Relaxed surfaces of Mo3Te4 (R-3)

Miller indices refer to the conventional cell with roughly a = 10.2 Å, c = 11.7 Å. A slab's termination, or an adsorbate's site, needn't be the most stable one. Unless it was free, the lattice is the bulk crystal's, which may come from another functional.

A (10-11) slab with OH added as an adsorbate (HMo6OTe8), relaxed in RPBE with the first 7 atoms held:
16
Lattice="7.2923 0 0 -0.2696 7.2873 0 0 0 20.1439" pbc="T T F"
Te 4.976 2.466 6.112
Te 1.24 1.289 6.74
Mo 2.643 3.618 7.028
Te 3.937 6.083 7.107
Te 0.314 4.929 7.77
Mo 3.576 1.427 8.276
Mo 4.935 3.801 8.517
Mo 1.301 2.647 9.14
Mo 2.637 5.102 9.393
Te 5.891 1.56 9.929
Te 2.337 0.396 10.535
Mo 3.566 2.955 10.766
Te 5.059 5.278 10.785
Te 1.062 4.129 11.403
O 3.762 2.795 12.725
H 4.649 2.884 13.109
